Relaxed structures from a DFT study of O on N's site next to a vacancy of B in BN (F-43m)

They can include metastable forms and reference structures, such as a clean host or a free molecule. Learned potentials proposed many of the starting structures, and made any amorphous part.

A periodic cell (B127N127O, net moment 2 μB), relaxed in DD-r2SCAN (22.4% exact exchange):
255
Lattice="-7.1836 7.1836 7.1836 7.1836 -7.1836 7.1836 7.1836 7.1836 -7.1836" pbc="T T T"
B 7.182 5.388 -5.387
B 5.387 7.185 -5.386
N 8.079 4.49 -4.489
N 6.284 6.286 -4.488
N 4.49 8.083 -4.489
B 3.589 3.594 -3.59
B 7.18 3.593 -3.591
B 5.385 5.389 -3.59
B 8.977 5.386 -3.592
B 3.59 7.185 -3.59
B 7.182 7.183 -3.591
N 4.487 2.696 -2.691
N 8.08 2.697 -2.69
N 2.692 4.491 -2.692
N 6.283 4.492 -2.691
N 9.876 4.489 -2.694
N 4.488 6.287 -2.692
N 8.079 6.285 -2.692
N 2.693 8.083 -2.693
B 3.591 1.798 -1.793
B 1.795 3.593 -1.795
B 5.386 3.593 -1.794
B 8.978 3.591 -1.797
B 3.588 5.391 -1.793
B 7.18 5.387 -1.793
B 1.792 7.186 -1.793
B 5.385 7.184 -1.795
B 3.591 8.982 -1.796
N 0.898 0.9 -0.896
N 4.489 0.898 -0.897
N 11.673 0.897 -0.898
N 2.693 2.698 -0.893
N 6.284 2.694 -0.897
N 9.877 2.689 -0.902
N 4.487 4.492 -0.893
N 8.08 4.49 -0.897
N 2.691 6.288 -0.896
N 6.28 6.285 -0.893
N 4.492 8.082 -0.901
N 2.693 9.888 -0.909
N 0.897 11.675 -0.898
B 0.001 0.001 0.003
B 3.591 0 0
B 10.775 0 0.002
B 1.796 1.798 0.002
B 5.387 1.795 0
B 8.979 1.794 -0.002
B -0.001 3.594 0.001
B 3.592 3.596 0.005
B 7.183 3.591 0
B 10.775 3.59 -0.001
B 1.797 5.407 0.01
B 5.382 5.387 0.005
B 8.979 5.387 0
B -0.001 7.191 0.001
B 3.571 7.182 0.011
B 7.18 7.183 0.002
B 1.787 8.979 0.001
B 5.384 8.979 0.001
B -0.001 10.776 0.001
N 0.822 6.234 0.823
N 2.744 8.156 0.824
N 0.898 -0.897 0.899
N 8.081 -0.898 0.898
N 11.673 -0.897 0.899
N -0.898 0.9 0.899
N 2.693 0.898 0.899
N 6.286 0.897 0.897
N 9.877 0.897 0.898
N 0.899 2.698 0.901
N 4.489 2.694 0.9
N 8.081 2.693 0.897
N 11.672 2.693 0.898
N 2.693 4.504 0.916
N 6.284 4.489 0.9
N 9.877 4.489 0.897
N 4.475 6.285 0.916
N 8.08 6.285 0.899
N 6.281 8.079 0.901
N 0.894 9.882 0.895
N -0.9 11.675 0.899
B 7.182 -1.796 1.797
B 10.773 -1.795 1.798
B 1.795 0 1.797
B 5.387 -0.001 1.795
B 8.979 0 1.797
B 0.001 1.798 1.797
B 3.592 1.795 1.797
B 7.185 1.794 1.796
B 10.775 1.796 1.797
B -1.796 3.593 1.796
B 1.798 3.595 1.799
B 5.393 3.585 1.798
B 8.98 3.591 1.795
B 0.009 5.407 1.798
B 3.606 5.372 1.809
B 7.184 5.387 1.797
B -1.795 7.186 1.794
B 5.383 7.181 1.799
B -0.001 8.979 1.789
B 3.571 8.969 1.798
B 1.792 10.773 1.794
N 8.079 -2.695 2.695
N 11.669 -2.691 2.695
N 2.692 -0.899 2.694
N 6.284 -0.899 2.694
N 9.876 -0.897 2.695
N 0.897 0.898 2.695
N 4.489 0.897 2.694
N 8.081 0.897 2.694
N -0.894 2.698 2.695
N 2.694 2.693 2.696
N 6.288 2.69 2.694
N 9.877 2.694 2.694
N -2.694 4.491 2.693
N 0.914 4.504 2.695
N 4.5 4.478 2.698
N 8.081 4.49 2.693
N -0.898 6.288 2.692
N 6.285 6.284 2.696
N -2.695 8.083 2.694
N 4.475 8.064 2.695
N 0.821 8.157 2.746
N -0.91 9.888 2.695
N 2.691 9.876 2.692
O 2.783 6.195 2.785
B 7.181 -3.594 3.593
B 5.385 -1.797 3.591
B 8.977 -1.795 3.594
B 3.589 -0.001 3.591
B 7.182 -0.001 3.592
B -1.795 1.798 3.593
B 1.795 1.795 3.593
B 5.389 1.793 3.592
B 8.979 1.796 3.592
B -3.592 3.594 3.591
B 0.004 3.596 3.593
B 3.596 3.582 3.597
B 7.186 3.59 3.592
B -1.795 5.39 3.59
B 1.808 5.372 3.608
B 5.396 5.383 3.597
B -3.592 7.185 3.592
B 0.009 7.182 3.574
B 3.606 7.171 3.608
B -1.798 8.982 3.592
B 1.797 8.97 3.574
B 5.382 8.975 3.593
B 3.588 10.773 3.589
N 8.08 -4.49 4.49
N 6.283 -2.696 4.488
N 4.485 -0.899 4.487
N 8.079 -0.898 4.49
N -0.898 0.898 4.49
N 2.692 0.897 4.491
N 6.284 0.897 4.488
N -2.693 2.696 4.488
N 0.898 2.694 4.491
N 4.491 2.69 4.492
N 8.081 2.695 4.488
N -0.895 4.492 4.488
N 2.697 4.478 4.502
N 6.288 4.488 4.492
N -2.694 6.287 4.489
N 0.914 6.285 4.476
N 4.5 6.282 4.502
N -4.49 8.083 4.491
N -0.902 8.082 4.493
N 2.693 8.064 4.476
N 6.284 8.08 4.491
N 4.487 9.873 4.488
B 7.183 -5.387 5.389
B 5.386 -3.593 5.387
B 3.589 -1.797 5.386
B 7.18 -1.796 5.387
B 1.794 -0.001 5.389
B 5.383 0 5.384
B -0.002 1.795 5.389
B 3.591 1.793 5.39
B 7.183 1.796 5.388
B -1.796 3.593 5.387
B 1.796 3.585 5.395
B 5.389 3.589 5.391
B 8.979 3.596 5.384
B -3.592 5.389 5.386
B 0.004 5.387 5.384
B 3.596 5.383 5.398
B 7.186 5.388 5.39
B -5.388 7.185 5.389
B -1.796 7.184 5.387
B 1.798 7.181 5.385
B 5.393 7.182 5.395
B -0.001 8.979 5.386
B 3.592 8.975 5.384
N 6.284 -4.49 6.286
N 4.487 -2.696 6.284
N 8.08 -2.697 6.283
N 2.692 -0.899 6.286
N 6.274 -0.898 6.275
N 0.895 0.897 6.287
N 4.487 0.897 6.285
N 8.077 0.901 6.282
N -0.898 2.694 6.286
N 2.692 2.69 6.29
N 6.284 2.694 6.286
N -2.693 4.492 6.284
N 0.898 4.489 6.286
N 4.491 4.488 6.29
N -4.49 6.286 6.286
N -0.894 6.285 6.282
N 2.694 6.284 6.287
N 6.288 6.286 6.29
N 0.899 8.079 6.282
B 5.387 -5.387 7.185
B 5.386 -1.796 7.182
B 3.591 -0.001 7.184
B 1.794 1.794 7.186
B 5.386 1.796 7.184
B -3.593 3.593 7.182
B -0.002 3.591 7.185
B 3.591 3.59 7.187
B -5.388 5.388 7.184
B -1.795 5.387 7.182
B 1.795 5.387 7.185
B 5.388 5.388 7.187
B 0.001 7.183 7.182
N 6.282 -2.697 8.082
N 4.489 -0.898 8.081
N 2.692 0.897 8.083
N 6.28 0.901 8.079
N -2.692 2.697 8.082
N 0.895 2.693 8.083
N 4.487 2.695 8.083
N -4.491 4.49 8.081
N -0.898 4.49 8.082
N 2.692 4.49 8.083
N -2.694 6.285 8.081
B 3.592 -1.795 8.979
B 1.795 0 8.98
B -0.003 1.794 8.981
B 3.591 1.796 8.981
B -1.798 3.591 8.98
B 1.794 3.591 8.981
B 5.383 3.596 8.98
B -3.593 5.386 8.979
N 2.693 -0.897 9.877
N 0.896 0.897 9.878
N -0.903 2.689 9.878
N 2.692 2.694 9.879
N -2.696 4.489 9.877
B 1.796 -1.795 10.775
B 0 0 10.777
B 1.795 1.796 10.776
N 2.694 -2.691 11.671
N 0.898 -0.897 11.674

A periodic cell (B127N127O, charge -1, net moment 1 μB), relaxed in DD-r2SCAN (22.4% exact exchange):
255
Lattice="-7.1836 7.1836 7.1836 7.1836 -7.1836 7.1836 7.1836 7.1836 -7.1836" pbc="T T T"
B 5.389 7.181 -5.388
N 6.286 6.28 -4.491
N 4.49 8.08 -4.49
B 3.586 3.592 -3.587
B 5.385 5.386 -3.59
B 8.98 5.379 -3.597
B 3.59 7.185 -3.59
B 7.183 7.181 -3.594
N 4.476 2.697 -2.681
N 8.08 2.691 -2.69
N 2.689 4.494 -2.689
N 6.282 4.495 -2.688
N 9.873 4.484 -2.7
N 4.487 6.287 -2.692
N 8.079 6.28 -2.7
N 2.693 8.084 -2.693
N 6.286 8.08 -2.695
B 3.586 1.797 -1.791
B 1.79 3.597 -1.79
B 5.382 3.592 -1.791
B 8.975 3.582 -1.8
B 3.585 5.393 -1.79
B 7.182 5.387 -1.794
B 1.788 7.193 -1.784
B 5.386 7.185 -1.794
B 3.596 8.983 -1.801
N 0.896 0.898 -0.897
N 4.488 0.9 -0.896
N 8.081 0.896 -0.897
N 11.679 0.896 -0.892
N 2.688 2.696 -0.893
N 6.281 2.695 -0.895
N 9.876 2.69 -0.898
N 0.893 4.494 -0.895
N 4.484 4.494 -0.894
N 8.078 4.488 -0.899
N 2.687 6.294 -0.892
N 6.283 6.287 -0.897
N 0.895 8.102 -0.885
N 4.489 8.084 -0.898
N 2.704 9.883 -0.909
B 0 -0.001 0
B 3.594 0.003 -0.001
B 1.792 1.799 0.003
B 5.386 1.798 0
B 8.978 1.793 -0.004
B 3.585 3.597 0.006
B 7.18 3.591 -0.001
B 10.772 3.589 -0.004
B 1.781 5.404 0.014
B 5.382 5.392 0.003
B 8.977 5.385 -0.003
B -0.037 7.221 0.043
B 3.579 7.193 0.007
B 1.803 8.988 -0.007
O 0.988 9.975 0.807
N 4.493 -0.894 0.897
N 8.082 -0.898 0.899
N -0.897 0.897 0.899
N 2.693 0.898 0.899
N 6.285 0.899 0.899
N 9.879 0.896 0.898
N 0.896 2.695 0.899
N 4.487 2.695 0.9
N 8.079 2.692 0.898
N 11.673 2.693 0.897
N 2.69 4.494 0.902
N 6.283 4.492 0.899
N 9.871 4.484 0.896
N 0.888 6.296 0.907
N 4.485 6.291 0.9
N 8.08 6.286 0.897
N 2.68 8.102 0.9
N -0.883 11.657 0.897
B 3.598 -1.792 1.793
B 7.184 -1.794 1.797
B 10.773 -1.797 1.797
B 1.795 -0.001 1.795
B 5.389 0.002 1.796
B 8.979 0 1.796
B -0.001 1.797 1.796
B 3.591 1.798 1.798
B 7.183 1.796 1.796
B 10.776 1.796 1.794
B 1.793 3.598 1.8
B 5.386 3.592 1.799
B 8.978 3.591 1.792
B -0.003 5.405 1.798
B 3.586 5.392 1.805
B 7.182 5.389 1.795
B 1.752 7.221 1.832
B 5.382 7.186 1.797
B 3.583 8.982 1.793
B 1.811 10.78 1.784
B 0.002 12.563 1.794
N 8.08 -2.692 2.696
N 11.666 -2.689 2.696
N 2.692 -0.9 2.69
N 6.285 -0.897 2.694
N 9.876 -0.897 2.695
N 0.896 0.897 2.692
N 4.489 0.898 2.694
N 8.082 0.899 2.694
N -0.897 2.694 2.693
N 2.694 2.694 2.696
N 6.286 2.693 2.694
N 9.878 2.694 2.692
N 0.899 4.49 2.696
N 4.493 4.487 2.696
N 8.081 4.491 2.692
N -0.895 6.29 2.69
N 2.707 6.275 2.699
N 6.284 6.287 2.694
N 4.487 8.083 2.693
N 2.685 9.877 2.677
N 0.898 11.657 2.678
N 0.954 8.036 2.77
N -0.995 9.958 2.791
B 7.18 -3.591 3.592
B 5.385 -1.798 3.591
B 8.976 -1.791 3.597
B 3.59 -0.002 3.591
B 7.182 0.003 3.597
B -1.794 1.797 3.589
B 1.794 1.795 3.591
B 5.389 1.795 3.596
B 8.98 1.798 3.591
B -3.587 3.596 3.586
B 0.002 3.597 3.59
B 3.595 3.591 3.597
B 7.185 3.592 3.591
B -1.785 5.401 3.58
B 1.799 5.392 3.597
B 5.388 5.386 3.594
B 0.029 7.211 3.565
B 3.587 7.18 3.597
B 1.769 8.944 3.572
B -1.798 8.96 3.593
B 5.382 8.978 3.589
B 0.012 10.758 3.592
B 3.584 10.769 3.584
N 8.079 -4.488 4.492
N 6.283 -2.697 4.486
N 4.484 -0.902 4.483
N 8.079 -0.892 4.494
N 2.687 0.896 4.483
N 6.286 0.899 4.492
N -2.69 2.695 4.485
N 0.898 2.693 4.49
N 4.494 2.691 4.493
N 8.085 2.697 4.486
N -0.895 4.491 4.488
N 2.699 4.484 4.495
N 6.289 4.489 4.49
N -2.692 6.289 4.487
N 0.903 6.269 4.509
N 4.496 6.281 4.494
N -0.9 8.083 4.494
N 2.714 8.079 4.51
N 6.284 8.081 4.49
N 4.486 9.875 4.485
B 7.18 -5.386 5.388
B 5.382 -3.593 5.384
B 3.588 -1.801 5.383
B 7.174 -1.792 5.393
B 1.795 -0.004 5.384
B 5.382 -0.004 5.392
B 0.001 1.796 5.386
B 3.59 1.788 5.387
B 7.185 1.798 5.396
B -1.79 3.596 5.382
B 1.799 3.589 5.391
B 5.395 3.585 5.395
B 8.985 3.596 5.378
B -3.586 5.393 5.381
B 0.008 5.388 5.387
B 3.595 5.383 5.391
B 7.186 5.392 5.381
B -1.79 7.187 5.382
B 1.8 7.178 5.385
B 5.388 7.181 5.389
B -0.003 8.977 5.382
B 3.592 8.971 5.389
N 6.283 -4.49 6.285
N 4.483 -2.7 6.28
N 2.686 -0.904 6.279
N 6.279 -0.909 6.272
N 0.897 0.896 6.284
N 4.469 0.895 6.265
N -0.897 2.694 6.284
N 2.693 2.69 6.287
N 6.301 2.693 6.294
N -2.689 4.494 6.281
N 0.9 4.484 6.292
N 4.495 4.484 6.29
N 8.086 4.501 6.273
N -4.487 6.29 6.283
N -0.896 6.286 6.287
N 2.699 6.28 6.293
N 6.289 6.283 6.287
B 5.388 -5.388 7.184
B 7.179 -3.586 7.186
B 5.382 -1.792 7.18
B -0.001 0 7.184
B 3.594 -0.006 7.179
B -1.796 1.798 7.182
B 1.799 1.793 7.185
B 5.406 1.76 7.21
B -3.583 3.596 7.177
B 0.003 3.591 7.184
B 3.596 3.582 7.188
B 7.195 3.596 7.168
B -5.383 5.394 7.178
B -1.791 5.391 7.181
B 1.798 5.385 7.185
B 5.393 5.379 7.183
B 0.001 7.184 7.181
B 3.595 7.179 7.184
N 6.208 0.852 8.025
N 6.283 -2.693 8.08
N 4.469 -0.915 8.076
N -0.899 0.899 8.081
N 2.692 0.896 8.081
N -2.691 2.697 8.078
N 0.898 2.692 8.083
N 4.486 2.691 8.083
N -4.478 4.501 8.077
N -0.897 4.491 8.082
N 2.694 4.488 8.084
N -6.285 6.284 8.08
N 4.495 6.28 8.084
B 5.414 0.028 8.95
B 5.389 -3.587 8.976
B 3.592 -1.796 8.971
B 1.798 0.001 8.978
B -0.001 1.796 8.979
B 3.597 1.793 8.982
B -1.796 3.592 8.977
B 1.796 3.591 8.982
B 5.387 3.574 8.967
N 4.49 -2.693 9.874
N 2.692 -0.898 9.875
N 0.897 0.899 9.877
N 4.485 0.899 9.878
N -0.899 2.693 9.876
N 2.69 2.695 9.881
N -2.695 4.489 9.874
B 1.798 -1.792 10.77
B -0.001 0.002 10.774
B 3.597 0.003 10.768
B 1.795 1.798 10.777
N 2.698 -2.69 11.668
N 0.898 -0.894 11.67
N 2.691 0.9 11.675
B 1.796 0.003 12.569

A periodic cell (B127N127O, charge -2), relaxed in DD-r2SCAN (22.4% exact exchange):
255
Lattice="-7.1836 7.1836 7.1836 7.1836 -7.1836 7.1836 7.1836 7.1836 -7.1836" pbc="T T T"
B 5.39 7.178 -5.386
N 6.285 6.284 -4.49
N 4.49 8.082 -4.489
B 3.594 3.598 -3.584
B 5.38 5.383 -3.585
B 8.97 5.374 -3.603
B 3.588 7.186 -3.588
B 7.181 7.178 -3.595
N 4.466 2.703 -2.671
N 6.278 4.513 -2.672
N 9.869 4.482 -2.703
N 4.482 6.295 -2.687
N 8.076 6.282 -2.7
N 2.692 8.087 -2.692
B 3.592 1.809 -1.796
B 1.79 3.599 -1.789
B 5.379 3.598 -1.799
B 8.963 3.577 -1.811
B 3.583 5.396 -1.787
B 7.171 5.386 -1.796
B 1.786 7.195 -1.782
B 5.383 7.186 -1.792
B 3.595 8.985 -1.8
N 4.49 0.903 -0.898
N 8.083 0.895 -0.896
N 11.681 0.895 -0.891
N 2.685 2.698 -0.89
N 6.281 2.697 -0.896
N 9.874 2.689 -0.9
N 4.48 4.499 -0.888
N 8.075 4.487 -0.9
N 2.685 6.296 -0.89
N 6.282 6.294 -0.891
N 0.896 8.101 -0.887
N 4.488 8.087 -0.897
N 2.705 9.884 -0.91
B 0.002 0 -0.001
B 3.597 0.007 -0.006
B 1.793 1.802 0.002
B 5.388 1.8 -0.005
B 8.977 1.791 -0.006
B 12.572 1.794 0.001
B 3.585 3.599 0.005
B 7.178 3.59 -0.006
B 10.768 3.587 -0.007
B 1.78 5.403 0.016
B 5.38 5.394 0.003
B 8.974 5.382 -0.007
B -0.041 7.213 0.04
B 3.577 7.195 0.009
B 1.799 8.988 -0.003
B 0.008 10.779 -0.003
O 0.994 9.974 0.802
N 0.901 -0.894 0.894
N 4.494 -0.893 0.896
N 8.083 -0.898 0.9
N 11.679 -0.902 0.902
N -0.896 0.898 0.899
N 2.694 0.901 0.897
N 6.286 0.899 0.898
N 9.879 0.896 0.899
N 0.895 2.695 0.9
N 4.488 2.696 0.9
N 8.079 2.692 0.897
N 11.672 2.692 0.896
N 2.69 4.492 0.904
N 6.283 4.492 0.899
N 9.869 4.482 0.894
N 0.89 6.288 0.905
N 4.485 6.292 0.902
N 8.079 6.285 0.896
N 2.682 8.101 0.9
N -0.88 11.663 0.9
B 3.595 -1.791 1.791
B 7.185 -1.794 1.797
B 10.775 -1.797 1.808
B 1.796 0 1.793
B 5.39 0.003 1.795
B 8.978 0.001 1.798
B -0.001 1.797 1.796
B 3.592 1.798 1.797
B 7.183 1.796 1.795
B 10.776 1.795 1.794
B 1.793 3.598 1.801
B 5.388 3.592 1.798
B 8.977 3.591 1.791
B -0.003 5.406 1.798
B 3.589 5.389 1.808
B 7.182 5.389 1.794
B -1.761 7.22 1.763
B 1.755 7.213 1.836
B 5.381 7.187 1.798
B 3.579 8.982 1.794
B -1.768 10.736 1.836
B 1.799 10.779 1.787
B 0.001 12.56 1.794
N 8.08 -2.692 2.696
N 11.651 -2.671 2.701
N 2.692 -0.899 2.688
N 6.285 -0.897 2.694
N 9.87 -0.89 2.697
N 0.896 0.898 2.691
N 4.49 0.898 2.694
N 8.08 0.901 2.694
N -0.898 2.694 2.693
N 2.695 2.693 2.696
N 6.287 2.693 2.695
N 9.878 2.695 2.692
N 0.9 4.488 2.698
N 4.497 4.483 2.697
N 8.081 4.491 2.692
N -0.893 6.288 2.688
N 2.716 6.264 2.701
N 6.285 6.287 2.694
N 4.487 8.082 2.693
N 2.682 9.876 2.675
N 0.896 11.663 2.675
N 0.973 8.012 2.764
N -0.969 9.953 2.764
B 7.181 -3.592 3.591
B 5.383 -1.799 3.589
B 8.975 -1.789 3.599
B 3.588 -0.004 3.589
B 7.181 0.003 3.598
B -1.794 1.797 3.589
B 1.795 1.794 3.591
B 5.39 1.794 3.598
B 8.979 1.799 3.592
B -3.586 3.598 3.585
B 0.003 3.597 3.591
B 3.597 3.589 3.599
B 7.186 3.593 3.592
B -1.783 5.405 3.578
B 1.801 5.391 3.6
B 5.389 5.385 3.596
B -3.576 7.198 3.578
B 0.032 7.219 3.556
B 3.586 7.177 3.599
B 1.755 8.94 3.563
B -1.761 9.013 3.556
B 5.381 8.978 3.589
B -0.041 10.736 3.563
B 3.577 10.767 3.581
N 8.079 -4.488 4.491
N 6.282 -2.7 4.482
N 9.867 -2.684 4.498
N 4.482 -0.904 4.481
N 8.076 -0.891 4.494
N -0.899 0.898 4.489
N 2.686 0.895 4.482
N 6.286 0.899 4.492
N -2.69 2.697 4.485
N 0.899 2.692 4.491
N 4.495 2.69 4.494
N 8.085 2.698 4.487
N -0.894 4.491 4.488
N 2.702 4.48 4.498
N 6.29 4.489 4.491
N -2.688 6.292 4.484
N 0.906 6.264 4.512
N 4.498 6.279 4.497
N -0.893 8.088 4.488
N 2.716 8.075 4.511
N 0.89 9.871 4.488
N 4.485 9.873 4.484
B 7.182 -5.385 5.387
B 5.38 -3.595 5.382
B 3.583 -1.804 5.38
B 7.171 -1.795 5.39
B 1.792 -0.007 5.382
B 5.38 -0.006 5.393
B 0.001 1.795 5.387
B 3.592 1.785 5.39
B 7.185 1.798 5.4
B -1.79 3.598 5.381
B 1.802 3.587 5.394
B 5.398 3.583 5.402
B 8.985 3.599 5.38
B -3.583 5.398 5.378
B 0.012 5.389 5.387
B 3.599 5.38 5.396
B 7.188 5.392 5.384
B -5.383 7.191 5.381
B -1.783 7.198 5.371
B 1.801 7.176 5.385
B 5.389 7.18 5.391
B -0.003 8.978 5.37
B 3.589 8.968 5.387
N 8.081 -6.283 6.284
N 6.283 -4.491 6.284
N 4.48 -2.703 6.277
N 8.075 -2.692 6.289
N 2.683 -0.906 6.277
N 6.278 -0.919 6.263
N 0.896 0.896 6.284
N 4.467 0.892 6.263
N -0.896 2.695 6.284
N 2.695 2.689 6.289
N 6.304 2.693 6.297
N -2.688 4.496 6.28
N 0.901 4.482 6.294
N 4.498 4.482 6.294
N 8.087 4.502 6.274
N -4.485 6.293 6.28
N -0.894 6.287 6.285
N 2.702 6.277 6.296
N 6.29 6.285 6.287
B 7.178 -3.585 7.185
B 5.379 -1.793 7.178
B -0.003 0.001 7.184
B 3.594 -0.007 7.178
B -1.797 1.799 7.183
B 1.801 1.792 7.185
B 5.416 1.756 7.224
B -3.585 3.599 7.177
B 0.005 3.591 7.185
B 3.606 3.577 7.199
B -5.382 5.396 7.177
B -1.79 5.394 7.178
B 1.802 5.382 7.189
B 5.398 5.374 7.193
B 0.003 7.185 7.179
B 3.597 7.177 7.187
N 6.215 0.828 8.006
N 6.281 -2.696 8.079
N 4.467 -0.92 8.073
N -0.899 0.901 8.083
N 2.691 0.895 8.079
N -2.691 2.698 8.078
N 0.898 2.692 8.084
N 4.491 2.687 8.089
N -4.478 4.502 8.075
N -0.896 4.491 8.081
N 2.695 4.487 8.087
B 5.388 -3.586 8.976
B 3.592 -1.795 8.967
B 1.8 0.001 8.976
B 0 1.796 8.979
B 3.609 1.795 8.981
B -1.797 3.593 8.977
B 1.801 3.59 8.984
N 4.49 -2.693 9.873
N 2.694 -0.896 9.873
N 0.897 0.899 9.876
N 4.491 0.904 9.872
N -0.899 2.693 9.875
N 2.691 2.697 9.881
N -2.696 4.489 9.872
B 1.801 -1.789 10.769
B 0 0.003 10.773
B 1.8 1.8 10.775
N 2.699 -2.688 11.667
N 0.9 -0.893 11.669
N -0.899 0.898 11.673
N 2.694 0.903 11.672
